Relaxed structures from a DFT study of Ga on B's site in free-standing monolayer h-BN

They can include metastable forms and reference structures, such as a clean host or a free molecule. Learned potentials proposed many of the starting structures, and made any amorphous part.

A slab (B80GaN81, charge +2), relaxed in r2SCAN+rVV10:
162
Lattice="22.4948 0 0 -11.2474 19.4811 0 0 0 16" pbc="T T F"
N 0 10.1 7.146
B -1.25 10.822 7.131
B 1.25 10.822 7.133
N -1.25 12.265 7.107
N 1.25 12.265 7.109
B -2.5 12.987 7.131
B 0 12.987 7.102
B 2.5 12.987 7.135
N -2.5 14.431 7.145
N 0 14.431 7.108
N 2.5 14.431 7.148
B -1.25 15.153 7.131
B 1.25 15.153 7.133
B 9.998 0.001 7.227
B 12.497 0.001 7.228
N 9.997 1.444 7.249
N 12.498 1.444 7.249
B 11.247 2.165 7.245
N 11.247 3.608 7.25
B 11.247 6.493 7.247
N -3.751 7.938 7.249
N 16.246 7.935 7.248
B -5 8.658 7.226
B -2.5 8.658 7.215
B 0 8.658 7.215
B 2.501 8.658 7.219
B 5 8.658 7.232
B 14.996 8.658 7.245
N -5 10.1 7.195
N -2.5 10.1 7.157
N 2.5 10.1 7.161
N 5 10.1 7.201
B -6.249 10.821 7.227
B -3.75 10.822 7.165
B 3.75 10.822 7.17
B 6.249 10.821 7.233
N -3.75 12.265 7.157
N 3.75 12.265 7.162
B -4.999 12.986 7.215
B 4.999 12.986 7.221
B -3.749 15.152 7.213
B 3.749 15.152 7.218
N -1.25 16.596 7.158
N 1.25 16.596 7.159
B -2.499 17.317 7.215
B 0 17.317 7.166
B 2.499 17.317 7.218
N -2.498 18.76 7.249
N 0 18.761 7.196
B 7.504 0.001 7.339
B 14.991 0.001 7.341
B 8.746 2.165 7.297
B 13.749 2.165 7.297
N 8.747 3.608 7.294
N 13.748 3.607 7.293
B 7.497 4.328 7.334
B 9.997 4.329 7.26
B 12.498 4.329 7.26
B 14.998 4.328 7.332
N 7.498 5.771 7.296
N 9.998 5.772 7.253
N 12.497 5.772 7.251
N 14.997 5.771 7.293
B -3.752 6.498 7.339
B 3.753 6.498 7.343
B 6.248 6.491 7.301
B 8.748 6.493 7.263
B 13.747 6.493 7.26
B 16.247 6.491 7.297
N -1.25 7.937 7.254
N 1.25 7.938 7.256
N 3.751 7.938 7.253
N 6.249 7.935 7.253
N 8.748 7.936 7.254
N 11.247 7.937 7.254
N 13.747 7.936 7.251
B 7.499 8.658 7.25
B 9.998 8.659 7.264
B 12.497 8.659 7.262
N 7.5 10.101 7.255
N 9.998 10.102 7.299
N 12.496 10.102 7.297
N 14.995 10.101 7.25
B 8.749 10.824 7.304
B 11.247 10.824 7.338
B 13.745 10.824 7.3
N -6.249 12.263 7.25
N 6.248 12.263 7.256
B -7.496 12.982 7.342
B 7.496 12.982 7.347
N -4.998 14.429 7.254
N 4.998 14.429 7.259
N -3.748 16.595 7.253
N 3.748 16.595 7.258
N 2.498 18.76 7.251
N 7.496 1.444 7.361
N 14.999 1.444 7.362
N 6.248 3.607 7.425
N 16.247 3.607 7.423
N -2.505 5.782 7.42
N 2.505 5.782 7.422
N 4.999 5.769 7.364
N 17.496 5.769 7.361
B -1.252 6.499 7.376
B 1.252 6.499 7.377
N 8.75 12.267 7.368
N 11.247 12.266 7.429
N 13.745 12.267 7.365
N -7.492 14.42 7.422
N 7.492 14.42 7.426
B -6.245 15.147 7.375
B 6.245 15.147 7.381
B -4.993 17.315 7.374
B 4.993 17.315 7.379
N -4.987 18.759 7.419
N 4.987 18.759 7.423
B 6.246 2.165 7.464
B 16.249 2.165 7.465
B 4.998 4.326 7.466
B 17.497 4.326 7.464
N 0 5.783 7.462
B 9.999 12.989 7.47
B 12.495 12.989 7.469
N -6.239 16.589 7.461
N 6.239 16.589 7.465
B 5.024 -0.001 7.597
B 17.471 -0.001 7.6
N 5.001 1.445 7.619
N 17.494 1.445 7.621
N 3.752 3.609 7.62
N 18.743 3.608 7.62
B -2.511 4.351 7.598
B 2.511 4.351 7.599
N 9.998 14.427 7.625
N 12.497 14.427 7.623
B -8.735 15.13 7.6
B 8.735 15.13 7.603
B 0 4.356 7.682
B -7.475 17.303 7.681
B 7.475 17.303 7.685
B 3.748 2.164 7.772
B 18.747 2.164 7.773
N -1.268 3.656 7.777
N 1.268 3.656 7.777
B 11.247 15.153 7.775
N -8.715 16.555 7.778
N 8.715 16.555 7.781
N -7.447 18.751 7.776
N 7.447 18.751 7.78
N 2.513 1.451 8.079
N 19.982 1.451 8.081
B -1.275 2.261 8.146
B 1.276 2.26 8.145
N 11.248 16.58 8.081
B -9.928 17.246 8.144
B 9.928 17.246 8.146
B -8.652 19.456 8.143
B 8.652 19.456 8.145
N 0 1.731 8.526
N -9.749 18.616 8.52
N 9.75 18.617 8.521
Ga 0.001 0.001 8.898

A slab (B80GaN81, charge +1, net moment 1 μB), relaxed in r2SCAN+rVV10:
162
Lattice="22.4948 0 0 -11.2474 19.4811 0 0 0 16" pbc="T T F"
B -1.25 10.822 7.145
B 1.25 10.822 7.146
N -1.25 12.265 7.122
N 1.25 12.265 7.123
B -2.5 12.987 7.146
B 0 12.987 7.118
B 2.5 12.987 7.146
N 0 14.431 7.122
B -1.25 15.152 7.146
B 1.25 15.152 7.146
B 9.998 0.001 7.245
B 12.496 0.001 7.244
B -5.001 8.658 7.244
B -2.501 8.658 7.226
B 0 8.658 7.223
B 2.501 8.658 7.227
B 5 8.658 7.245
N -5 10.1 7.211
N -2.5 10.1 7.17
N 0 10.1 7.157
N 2.5 10.1 7.171
N 5 10.1 7.212
B -6.25 10.821 7.245
B -3.75 10.822 7.179
B 3.75 10.822 7.18
B 6.249 10.821 7.245
N -3.75 12.265 7.17
N 3.75 12.265 7.171
B -5 12.986 7.227
B 4.999 12.986 7.227
N -2.5 14.431 7.158
N 2.5 14.431 7.158
B -3.749 15.152 7.224
B 3.749 15.152 7.223
N -1.25 16.596 7.171
N 1.25 16.596 7.17
B -2.499 17.317 7.227
B 0 17.318 7.18
B 2.499 17.317 7.227
N 0 18.761 7.211
N 9.996 1.444 7.272
N 12.498 1.444 7.272
B 8.746 2.165 7.321
B 11.247 2.165 7.273
B 13.749 2.165 7.32
N 8.747 3.607 7.324
N 11.247 3.608 7.286
N 13.748 3.607 7.324
B 9.997 4.329 7.297
B 12.498 4.329 7.297
N 7.498 5.771 7.324
N 9.997 5.772 7.293
N 12.497 5.772 7.293
N 14.997 5.771 7.324
B 6.248 6.491 7.322
B 8.748 6.493 7.298
B 11.247 6.493 7.29
B 13.747 6.493 7.297
B 16.247 6.491 7.32
N -3.751 7.938 7.261
N -1.25 7.937 7.261
N 1.25 7.937 7.262
N 3.751 7.937 7.262
N 6.249 7.935 7.273
N 8.748 7.936 7.286
N 11.247 7.937 7.294
N 13.746 7.936 7.286
N 16.246 7.935 7.272
B 7.499 8.658 7.274
B 9.998 8.658 7.298
B 12.497 8.658 7.298
B 14.996 8.658 7.273
N 7.5 10.101 7.273
N 9.998 10.102 7.325
N 12.496 10.102 7.325
N 14.995 10.101 7.272
B 8.749 10.824 7.322
B 13.745 10.824 7.322
N -6.249 12.263 7.262
N 6.249 12.263 7.263
N -4.999 14.429 7.262
N 4.998 14.429 7.262
N -3.748 16.595 7.262
N 3.748 16.595 7.262
N -2.498 18.76 7.262
N 2.497 18.76 7.262
B 7.504 0.001 7.352
B 14.991 0.001 7.351
N 7.496 1.444 7.379
N 14.999 1.444 7.377
N 6.248 3.607 7.444
N 16.246 3.607 7.442
B 7.497 4.328 7.36
B 14.998 4.328 7.359
N -2.505 5.782 7.426
N 2.505 5.782 7.427
N 4.999 5.769 7.379
N 17.496 5.769 7.377
B -3.753 6.497 7.351
B -1.252 6.499 7.38
B 1.252 6.499 7.381
B 3.753 6.497 7.352
B 11.247 10.824 7.361
N 8.75 12.267 7.379
N 11.247 12.266 7.444
N 13.745 12.267 7.379
B -7.496 12.982 7.352
B 7.496 12.982 7.352
N -7.492 14.42 7.428
N 7.492 14.42 7.427
B -6.245 15.147 7.382
B 6.245 15.147 7.381
B -4.993 17.315 7.382
B 4.993 17.315 7.381
N -4.988 18.759 7.429
N 4.987 18.759 7.426
B 6.246 2.165 7.481
B 16.249 2.165 7.479
B 4.998 4.326 7.481
B 17.497 4.326 7.479
N 0 5.782 7.465
B 9.999 12.989 7.48
B 12.495 12.989 7.48
N -6.239 16.589 7.466
N 6.239 16.589 7.465
B 5.024 -0.001 7.607
B 17.471 -0.001 7.604
N 5.001 1.444 7.632
N 17.494 1.444 7.629
N 3.751 3.608 7.631
N 18.743 3.608 7.629
B -2.511 4.351 7.604
B 2.511 4.351 7.606
N 9.998 14.427 7.63
N 12.497 14.428 7.63
B -8.735 15.13 7.606
B 8.735 15.13 7.605
B 0 4.356 7.686
B -7.475 17.303 7.687
B 7.475 17.303 7.685
B 3.748 2.164 7.782
B 18.747 2.164 7.78
N -1.268 3.656 7.782
N 1.268 3.656 7.783
B 11.247 15.153 7.781
N -8.715 16.555 7.784
N 8.715 16.555 7.781
N -7.447 18.751 7.784
N 7.447 18.751 7.781
N 2.512 1.45 8.09
N 19.983 1.45 8.088
N 11.247 16.58 8.088
B -1.276 2.262 8.152
B 1.276 2.262 8.154
B -9.927 17.246 8.153
B 9.927 17.245 8.151
B -8.651 19.455 8.154
B 8.651 19.455 8.15
N 0 1.734 8.536
N -9.747 18.614 8.534
N 9.747 18.614 8.531
Ga 0 0 8.882

A slab (B80GaN81), relaxed in r2SCAN+rVV10:
162
Lattice="22.4948 0 0 -11.2474 19.4811 0 0 0 16" pbc="T T F"
B -5 8.658 7.249
B -2.501 8.659 7.237
B 0 8.659 7.236
B 2.501 8.658 7.237
B 5.001 8.658 7.249
N -5 10.101 7.225
N -2.5 10.101 7.196
N 0 10.101 7.188
N 2.5 10.101 7.196
N 5 10.101 7.225
B -3.75 10.822 7.203
B -1.25 10.822 7.181
B 1.25 10.822 7.181
B 3.75 10.822 7.203
N -3.749 12.265 7.198
N -1.25 12.266 7.166
N 1.25 12.266 7.166
N 3.75 12.265 7.198
B -4.999 12.986 7.24
B -2.5 12.987 7.183
B 0 12.987 7.164
B 2.5 12.987 7.182
B 4.999 12.986 7.24
N -2.499 14.43 7.191
N 0 14.43 7.168
N 2.5 14.43 7.191
B -3.749 15.151 7.24
B -1.25 15.152 7.184
B 1.25 15.152 7.184
B 3.749 15.151 7.24
N -1.249 16.595 7.2
N 1.25 16.595 7.2
B -2.498 17.317 7.24
B 0 17.317 7.205
B 2.498 17.317 7.24
N 0 18.76 7.227
B 7.504 0.001 7.34
B 9.999 0.001 7.251
B 12.496 0.001 7.251
B 14.991 0.001 7.34
N 9.997 1.444 7.271
N 12.498 1.444 7.27
B 8.746 2.165 7.311
B 11.247 2.165 7.272
B 13.749 2.165 7.311
N 8.747 3.608 7.313
N 11.247 3.608 7.282
N 13.748 3.608 7.312
B 7.497 4.328 7.344
B 9.997 4.329 7.292
B 12.498 4.329 7.292
B 14.998 4.328 7.344
N 7.498 5.771 7.313
N 9.998 5.772 7.289
N 12.497 5.772 7.289
N 14.997 5.771 7.312
B -3.753 6.498 7.337
B 3.753 6.497 7.337
B 6.248 6.491 7.31
B 8.748 6.493 7.292
B 11.247 6.494 7.287
B 13.747 6.493 7.292
B 16.247 6.491 7.31
N -3.751 7.938 7.262
N -1.25 7.938 7.264
N 1.25 7.938 7.264
N 3.751 7.938 7.262
N 6.249 7.935 7.27
N 8.748 7.936 7.283
N 11.247 7.937 7.29
N 13.746 7.936 7.282
N 16.246 7.935 7.27
B 7.499 8.658 7.272
B 9.998 8.659 7.293
B 12.497 8.659 7.293
B 14.996 8.658 7.271
N 7.5 10.101 7.271
N 9.998 10.102 7.314
N 12.496 10.102 7.314
N 14.995 10.101 7.271
B -6.249 10.821 7.25
B 6.249 10.821 7.251
B 8.75 10.824 7.312
B 11.247 10.824 7.346
B 13.745 10.824 7.312
N -6.248 12.263 7.265
N 6.248 12.263 7.265
B -7.497 12.982 7.341
B 7.497 12.982 7.341
N -4.998 14.429 7.268
N 4.998 14.429 7.269
N -3.747 16.595 7.268
N 3.747 16.595 7.269
N -2.497 18.76 7.265
N 2.497 18.76 7.265
N 7.496 1.444 7.361
N 14.999 1.444 7.36
N 6.248 3.607 7.419
N 16.247 3.607 7.419
N -2.505 5.782 7.405
N 0 5.782 7.444
N 2.505 5.782 7.405
N 4.999 5.769 7.359
N 17.496 5.769 7.359
B -1.252 6.499 7.368
B 1.252 6.499 7.368
N 8.75 12.267 7.362
N 11.247 12.266 7.422
N 13.745 12.267 7.362
N -7.492 14.421 7.409
N 7.493 14.421 7.41
B -6.245 15.147 7.371
B 6.245 15.147 7.372
N -6.239 16.59 7.448
N 6.24 16.59 7.449
B -4.993 17.315 7.371
B 4.993 17.315 7.372
N -4.988 18.759 7.408
N 4.988 18.759 7.409
B 6.245 2.165 7.456
B 16.25 2.165 7.455
B 4.997 4.326 7.455
B 17.497 4.326 7.454
B 10 12.99 7.458
B 12.495 12.99 7.458
B 5.024 -0.001 7.579
B 17.471 -0.001 7.579
N 5 1.444 7.601
N 17.495 1.444 7.601
N 3.751 3.607 7.6
N 18.744 3.608 7.6
B -2.511 4.351 7.577
B 2.511 4.351 7.577
N 9.999 14.429 7.604
N 12.496 14.429 7.604
B -8.735 15.131 7.581
B 8.735 15.131 7.581
B 0 4.355 7.658
B -7.475 17.303 7.661
B 7.475 17.303 7.662
B 3.747 2.163 7.751
B 18.748 2.163 7.75
N -1.268 3.655 7.753
N 1.268 3.655 7.753
B 11.248 15.154 7.754
N -8.716 16.555 7.756
N 8.716 16.555 7.756
N -7.448 18.751 7.755
N 7.448 18.751 7.755
N 2.511 1.45 8.06
N 19.984 1.45 8.059
B -1.276 2.262 8.123
B 1.276 2.262 8.123
N 11.248 16.581 8.062
B -9.926 17.245 8.127
B 9.926 17.245 8.126
B -8.65 19.455 8.126
B 8.651 19.455 8.125
N 0 1.736 8.508
N -9.743 18.613 8.514
N 9.744 18.614 8.511
Ga 0.001 0 8.836

A slab (B80GaN81), relaxed in HSE06:
162
Lattice="22.4557 0 0 -11.2278 19.4472 0 0 0 16" pbc="T T F"
B -2.496 8.644 7.24
B 0 8.644 7.238
B 2.496 8.644 7.241
N -4.991 10.083 7.225
N -2.496 10.083 7.192
N 0 10.083 7.182
N 2.496 10.083 7.192
N 4.991 10.083 7.226
B -3.744 10.803 7.2
B -1.248 10.804 7.172
B 1.248 10.804 7.172
B 3.744 10.803 7.2
N -3.743 12.244 7.193
N -1.248 12.244 7.153
N 1.248 12.244 7.154
N 3.743 12.244 7.193
B -4.99 12.963 7.242
B -2.496 12.965 7.173
B 0 12.965 7.15
B 2.496 12.965 7.173
B 4.99 12.963 7.242
N -2.495 14.405 7.183
N 0 14.406 7.154
N 2.495 14.405 7.183
B -3.742 15.125 7.241
B -1.248 15.126 7.173
B 1.248 15.126 7.173
B 3.742 15.125 7.24
N -1.247 16.567 7.193
N 1.247 16.567 7.193
B -2.494 17.287 7.242
B 0 17.287 7.2
B 2.494 17.287 7.241
N 0 18.728 7.225
B 9.981 0.001 7.253
B 12.474 0.001 7.253
N 9.979 1.442 7.275
N 12.476 1.442 7.275
B 8.731 2.161 7.32
B 11.228 2.162 7.275
B 13.725 2.161 7.32
N 8.732 3.602 7.322
N 11.228 3.602 7.285
N 13.724 3.602 7.321
B 9.98 4.322 7.296
B 12.476 4.322 7.295
N 7.485 5.761 7.322
N 9.98 5.762 7.292
N 12.476 5.762 7.291
N 14.971 5.761 7.321
B -3.747 6.487 7.35
B 6.237 6.48 7.321
B 8.733 6.482 7.297
B 11.228 6.482 7.289
B 13.723 6.482 7.296
B 16.219 6.48 7.319
N -3.745 7.924 7.269
N -1.248 7.924 7.271
N 1.248 7.925 7.272
N 3.745 7.924 7.27
N 6.238 7.921 7.276
N 8.733 7.923 7.286
N 11.228 7.923 7.293
N 13.722 7.923 7.286
N 16.217 7.921 7.275
B -4.992 8.643 7.253
B 4.992 8.643 7.254
B 7.486 8.643 7.277
B 9.981 8.644 7.298
B 12.475 8.644 7.297
B 14.97 8.643 7.276
N 7.487 10.084 7.277
N 9.981 10.084 7.324
N 12.475 10.084 7.324
N 14.969 10.084 7.277
B -6.238 10.802 7.254
B 6.239 10.802 7.255
B 8.734 10.805 7.322
B 13.721 10.805 7.322
N -6.237 12.242 7.272
N 6.237 12.242 7.271
N -4.989 14.404 7.274
N 4.989 14.404 7.274
N -3.741 16.566 7.274
N 3.741 16.566 7.273
N -2.493 18.728 7.27
N 2.493 18.728 7.27
B 7.491 0.001 7.352
B 14.965 0.001 7.351
N 7.483 1.442 7.375
N 14.973 1.442 7.374
N 6.238 3.601 7.437
N 16.218 3.601 7.435
B 7.484 4.321 7.356
B 14.972 4.321 7.355
N -2.501 5.772 7.42
N 2.501 5.772 7.421
N 4.99 5.76 7.375
N 17.466 5.76 7.373
B -1.249 6.488 7.38
B 1.25 6.488 7.38
B 3.747 6.487 7.351
B 11.228 10.805 7.359
N 8.735 12.246 7.377
N 11.228 12.245 7.439
N 13.721 12.246 7.377
B -7.483 12.959 7.354
B 7.483 12.959 7.353
N -7.479 14.395 7.425
N 7.479 14.395 7.424
B -6.234 15.121 7.384
B 6.234 15.121 7.383
B -4.984 17.285 7.383
B 4.984 17.285 7.382
N -4.978 18.727 7.424
N 4.978 18.727 7.422
B 6.235 2.161 7.473
B 16.221 2.161 7.471
B 4.989 4.319 7.472
B 17.467 4.319 7.47
N 0 5.773 7.458
B 9.982 12.967 7.475
B 12.474 12.967 7.475
N -6.228 16.561 7.462
N 6.228 16.561 7.46
B 5.016 0 7.595
B 17.44 0 7.593
N 4.992 1.442 7.618
N 17.464 1.442 7.616
N 3.745 3.602 7.617
N 18.711 3.602 7.615
B -2.507 4.344 7.591
B 2.507 4.344 7.593
N 9.981 14.403 7.62
N 12.475 14.403 7.62
B -8.72 15.104 7.596
B 8.72 15.104 7.595
B 0 4.349 7.67
B -7.462 17.273 7.674
B 7.462 17.273 7.673
B 3.741 2.16 7.766
B 18.715 2.16 7.765
N -1.266 3.65 7.764
N 1.266 3.65 7.764
B 11.228 15.128 7.768
N -8.7 16.526 7.768
N 8.7 16.526 7.767
N -7.434 18.719 7.767
N 7.434 18.719 7.765
N 2.507 1.448 8.072
N 19.949 1.448 8.071
B -1.273 2.259 8.135
B 1.273 2.259 8.135
N 11.228 16.553 8.073
B -9.908 17.215 8.137
B 9.908 17.215 8.136
B -8.635 19.421 8.137
B 8.635 19.421 8.135
N 0 1.736 8.523
N -9.725 18.58 8.524
N 9.725 18.58 8.523
Ga 0 0.001 8.85

A slab (B80GaN81, charge -1, net moment 1 μB), relaxed in r2SCAN+rVV10:
162
Lattice="22.4948 0 0 -11.2474 19.4811 0 0 0 16" pbc="T T F"
N 0 10.1 6.945
B -1.25 10.821 6.939
B 1.25 10.821 6.94
N -1.25 12.266 6.921
N 1.25 12.266 6.921
B -2.501 12.988 6.94
B 0 12.987 6.917
B 2.501 12.988 6.94
N -2.5 14.431 6.946
N 0 14.431 6.921
N 2.5 14.431 6.946
B -1.251 15.153 6.941
B 1.251 15.153 6.94
B 9.996 -0.001 7.048
B 12.499 -0.001 7.046
N -3.749 7.936 7.041
N -1.25 7.936 7.021
N 1.25 7.936 7.023
N 3.75 7.936 7.049
B -4.998 8.657 7.041
B -2.499 8.655 7.004
B 0 8.655 6.993
B 2.499 8.655 7.009
B 4.998 8.657 7.049
N -4.999 10.101 7.01
N -2.5 10.101 6.961
N 2.5 10.1 6.965
N 4.999 10.101 7.017
B -6.249 10.824 7.041
B -3.75 10.822 6.975
B 3.75 10.822 6.979
B 6.249 10.824 7.048
N -6.249 12.266 7.043
N -3.75 12.266 6.962
N 3.75 12.266 6.965
N 6.249 12.266 7.047
B -5.001 12.989 7.006
B 5.001 12.989 7.008
N -4.999 14.431 7.022
N 5 14.431 7.023
B -3.752 15.154 6.994
B 3.752 15.154 6.994
N -3.75 16.595 7.024
N -1.25 16.595 6.965
N 1.25 16.595 6.964
N 3.75 16.595 7.022
B -2.502 17.317 7.01
B 0 17.317 6.979
B 2.502 17.317 7.007
N -2.499 18.76 7.049
N 0 18.76 7.016
N 2.5 18.76 7.045
B 7.495 -0.001 7.121
B 15 -0.001 7.117
N 9.997 1.443 7.085
N 12.499 1.443 7.082
B 8.743 2.162 7.128
B 11.248 2.163 7.094
B 13.753 2.162 7.123
N 8.747 3.607 7.145
N 11.248 3.607 7.118
N 13.749 3.607 7.138
B 9.996 4.327 7.132
B 12.499 4.327 7.128
N 7.497 5.771 7.146
N 9.997 5.772 7.136
N 12.498 5.772 7.132
N 14.998 5.771 7.136
B -3.746 6.491 7.114
B -1.248 6.489 7.114
B 1.249 6.489 7.116
B 3.747 6.491 7.121
B 6.244 6.49 7.129
B 8.746 6.493 7.133
B 11.248 6.494 7.133
B 13.749 6.493 7.126
B 16.251 6.49 7.119
N 6.248 7.936 7.087
N 8.748 7.937 7.121
N 11.248 7.937 7.133
N 13.747 7.937 7.113
N 16.247 7.936 7.077
B 7.497 8.659 7.097
B 9.997 8.661 7.131
B 12.498 8.661 7.127
B 14.998 8.659 7.088
N 7.499 10.102 7.085
N 9.998 10.103 7.142
N 12.497 10.103 7.138
N 14.996 10.102 7.078
B 8.749 10.828 7.126
B 13.746 10.829 7.121
B -7.499 12.991 7.116
B 7.499 12.991 7.119
B -6.251 15.155 7.115
B 6.252 15.155 7.115
B -5.003 17.317 7.116
B 5.003 17.317 7.115
N 7.495 1.443 7.159
N 15 1.443 7.153
B 6.238 2.16 7.247
B 16.258 2.16 7.241
N 6.247 3.606 7.227
N 16.248 3.606 7.219
B 4.99 4.321 7.247
B 7.493 4.326 7.171
B 15.002 4.326 7.162
B 17.505 4.321 7.24
N -2.501 5.775 7.159
N 0 5.775 7.172
N 2.501 5.775 7.163
N 4.997 5.769 7.159
N 17.498 5.769 7.15
B 11.248 10.829 7.166
N 8.75 12.269 7.156
N 11.248 12.268 7.222
N 13.745 12.269 7.153
B 10 12.999 7.243
B 12.495 12.999 7.242
N -7.496 14.427 7.16
N 7.496 14.427 7.162
N -6.246 16.593 7.172
N 6.246 16.593 7.172
N -4.995 18.759 7.164
N 4.995 18.759 7.16
B -2.498 4.332 7.315
B 2.498 4.332 7.317
B -8.745 15.152 7.315
B 8.745 15.152 7.315
B -6.247 19.478 7.317
B 6.247 19.478 7.315
N 4.997 1.443 7.36
N 17.498 1.443 7.356
N -1.259 3.631 7.446
N 1.259 3.631 7.445
N 3.748 3.606 7.36
N 18.747 3.606 7.356
B 0 4.332 7.359
N 9.999 14.432 7.357
N 12.496 14.432 7.357
N -8.732 16.575 7.445
N 8.732 16.575 7.444
B -7.496 17.315 7.358
B 7.496 17.315 7.358
N -7.473 18.756 7.445
N 7.473 18.756 7.445
B 3.732 2.155 7.501
B 18.763 2.155 7.498
B 11.248 15.172 7.499
N 2.508 1.448 7.776
N 19.986 1.448 7.776
B -1.243 2.214 7.818
B 1.243 2.214 7.817
N 11.247 16.584 7.775
B -9.952 17.298 7.816
B 9.952 17.298 7.816
B -8.709 19.45 7.817
B 8.709 19.45 7.817
N 0 1.653 8.178
N -9.816 18.654 8.177
N 9.816 18.654 8.177
Ga 0 0 9.083

A slab (B80GaN81, charge -1, net moment 1 μB), relaxed in HSE06:
162
Lattice="22.4557 0 0 -11.2278 19.4472 0 0 0 16" pbc="T T F"
N 0 10.083 6.942
B -1.248 10.802 6.936
B 1.248 10.803 6.937
N -1.248 12.244 6.918
N 1.248 12.244 6.919
B -2.496 12.965 6.937
B 0 12.965 6.916
B 2.496 12.965 6.937
N -2.496 14.406 6.943
N 0 14.405 6.92
N 2.496 14.406 6.943
B -1.249 15.126 6.938
B 1.249 15.126 6.938
B 9.979 0 7.034
B 12.477 0 7.033
N -3.743 7.923 7.036
N -1.248 7.922 7.018
N 1.248 7.922 7.019
N 3.743 7.923 7.038
B -4.989 8.642 7.032
B -2.494 8.64 7
B 0 8.64 6.989
B 2.494 8.64 7.002
B 4.989 8.642 7.032
N -4.99 10.084 7.002
N -2.495 10.083 6.956
N 2.495 10.083 6.958
N 4.99 10.083 7.002
B -6.238 10.805 7.033
B -3.743 10.804 6.969
B 3.743 10.804 6.97
B 6.238 10.805 7.033
N -6.238 12.244 7.038
N -3.743 12.245 6.957
N 3.743 12.244 6.958
N 6.238 12.244 7.038
B -4.992 12.967 7.002
B 4.992 12.967 7.003
N -4.991 14.405 7.02
N 4.991 14.405 7.02
B -3.745 15.127 6.991
B 3.745 15.127 6.992
N -3.743 16.566 7.021
N -1.248 16.566 6.959
N 1.248 16.566 6.959
N 3.743 16.566 7.02
B -2.498 17.287 7.004
B 0 17.287 6.971
B 2.498 17.287 7.003
N -2.495 18.727 7.04
N 0 18.727 7.003
N 2.495 18.727 7.038
B 7.482 -0.001 7.115
B 14.973 -0.001 7.113
N 7.482 1.44 7.148
N 9.979 1.44 7.064
N 12.477 1.44 7.064
N 14.974 1.44 7.146
B 8.727 2.159 7.107
B 11.228 2.159 7.069
B 13.728 2.159 7.107
N 8.731 3.601 7.115
N 11.228 3.601 7.083
N 13.725 3.601 7.115
B 7.48 4.318 7.145
B 9.978 4.32 7.094
B 12.477 4.32 7.095
B 14.976 4.318 7.146
N 4.988 5.759 7.146
N 7.484 5.761 7.114
N 9.98 5.762 7.09
N 12.476 5.762 7.092
N 14.972 5.761 7.116
N 17.468 5.759 7.145
B -3.74 6.48 7.111
B -1.246 6.479 7.112
B 1.247 6.479 7.113
B 3.74 6.48 7.112
B 6.233 6.479 7.106
B 8.73 6.481 7.093
B 11.228 6.482 7.089
B 13.725 6.482 7.096
B 16.223 6.479 7.107
N 6.237 7.922 7.062
N 8.732 7.923 7.081
N 11.228 7.924 7.091
N 13.723 7.923 7.085
N 16.219 7.922 7.064
B 7.484 8.644 7.067
B 9.98 8.646 7.094
B 12.476 8.646 7.096
B 14.972 8.644 7.07
N 7.486 10.085 7.062
N 9.981 10.085 7.115
N 12.475 10.085 7.116
N 14.97 10.085 7.064
B 8.734 10.81 7.106
B 11.228 10.81 7.147
B 13.722 10.81 7.108
N 8.734 12.248 7.147
N 13.721 12.248 7.147
B -7.486 12.968 7.113
B 7.486 12.968 7.113
B -6.24 15.128 7.114
B 6.24 15.128 7.115
B -4.994 17.287 7.116
B 4.994 17.287 7.115
B 6.227 2.157 7.238
B 16.229 2.157 7.237
N 6.236 3.6 7.213
N 16.22 3.6 7.213
B 4.981 4.314 7.237
B 17.475 4.314 7.236
N -2.497 5.766 7.158
N 0 5.765 7.17
N 2.497 5.766 7.159
N 11.228 12.247 7.214
B 9.982 12.976 7.237
B 12.473 12.976 7.237
N -7.483 14.402 7.16
N 7.483 14.402 7.161
N -6.234 16.564 7.174
N 6.234 16.564 7.174
N -4.986 18.727 7.163
N 4.986 18.727 7.161
B -2.494 4.325 7.313
B 2.494 4.325 7.313
B -8.729 15.125 7.315
B 8.729 15.125 7.316
B -6.235 19.444 7.317
B 6.235 19.444 7.316
N 4.989 1.441 7.358
N 17.467 1.441 7.356
N -1.257 3.626 7.443
N 1.257 3.626 7.442
N 3.742 3.6 7.356
N 18.714 3.6 7.355
B 0 4.325 7.356
N 9.981 14.407 7.357
N 12.474 14.407 7.356
N -8.716 16.545 7.445
N 8.716 16.545 7.447
B -7.482 17.285 7.36
B 7.482 17.285 7.361
N -7.458 18.723 7.447
N 7.458 18.723 7.447
B 3.726 2.151 7.497
B 18.73 2.151 7.497
B 11.228 15.145 7.497
N 2.504 1.446 7.772
N 19.951 1.446 7.772
B -1.241 2.212 7.813
B 1.241 2.211 7.813
N 11.228 16.556 7.773
B -9.933 17.267 7.816
B 9.933 17.267 7.817
B -8.691 19.417 7.816
B 8.691 19.416 7.817
N 0 1.654 8.176
N -9.794 18.62 8.181
N 9.795 18.62 8.182
Ga 0.001 0.001 9.084
